Relaxed crystal structures

K2MgCl4 (Fd-3m), relaxed in r2SCAN+rVV10:
{"group": "Fd-3m", "origin": 2, "cell": {"a": 11.833}, "sites": [["Mg", "8a", 0.125, 0.125, 0.125], ["K", "16d", 0.5, 0.5, 0.5], ["Cl", "32e", 0.24, 0.24, 0.24]]}

Ag2MgCl4 (Fd-3m), relaxed in r2SCAN+rVV10:
{"group": "Fd-3m", "origin": 2, "cell": {"a": 10.926}, "sites": [["Mg", "8a", 0.125, 0.125, 0.125], ["Ag", "16d", 0.5, 0.5, 0.5], ["Cl", "32e", 0.2493, 0.2493, 0.2493]]}

CaMgCl4 (P2/m), relaxed in r2SCAN+rVV10:
{"group": "P2/m", "cell": {"a": 5.969, "b": 3.88, "c": 6.265, "beta": 90.43}, "sites": [["Mg", "1a", 0, 0, 0], ["Ca", "1h", 0.5, 0.5, 0.5], ["Cl", "2m", 0.2479, 0, 0.3228], ["Cl", "2n", 0.7778, 0.5, 0.153]]}

MgZn2Cl6 (I212121), relaxed in r2SCAN+rVV10:
{"group": "I2_12_12_1", "cell": {"a": 15.989, "b": 5.322, "c": 10.522}, "sites": [["Mg", "4c", 0, 0.25, 0.1176], ["Zn", "8d", 0.3293, 0.247, 0.1285], ["Cl", "4a", 0.9168, 0, 0.25], ["Cl", "4a", 0.5886, 0, 0.25], ["Cl", "4a", 0.2456, 0, 0.25], ["Cl", "8d", 0.0861, -0.0025, -0.0098], ["Cl", "4b", 0.25, 0.4943, 0]]}

MgZn2Cl6 (Pmmn), relaxed in r2SCAN+rVV10:
{"group": "Pmmn", "origin": 1, "cell": {"a": 11.171, "b": 3.724, "c": 10.519}, "sites": [["Mg", "2a", 0, 0, 0.2542], ["Zn", "4f", 0.3351, 0, 0.2477], ["Cl", "2b", 0, 0.5, 0.3869], ["Cl", "4f", 0.1661, 0, 0.6267], ["Cl", "4f", 0.1697, 0, 0.1222], ["Cl", "2b", 0, 0.5, 0.8792]]}

MgZn2Cl6 (C2/c), relaxed in r2SCAN+rVV10:
{"group": "C2/c", "cell": {"a": 11.916, "b": 10.862, "c": 6.422, "beta": 100.09}, "sites": [["Mg", "4e", 0, 0.8985, 0.25], ["Zn", "8f", 0.3129, 0.0847, 0.1846], ["Cl", "8f", 0.1146, 0.0772, 0.1186], ["Cl", "8f", 0.3725, 0.2529, 0.3735], ["Cl", "8f", 0.3746, 0.0865, 0.8717]]}

MgZn2Cl6 (P-31m), relaxed in r2SCAN+rVV10:
{"group": "P-31m", "cell": {"a": 6.169, "c": 5.821}, "sites": [["Zn", "2c", "1/3", "2/3", 0], ["Mg", "1a", 0, 0, 0], ["Cl", "6k", 0.3376, 0, 0.2349]]}
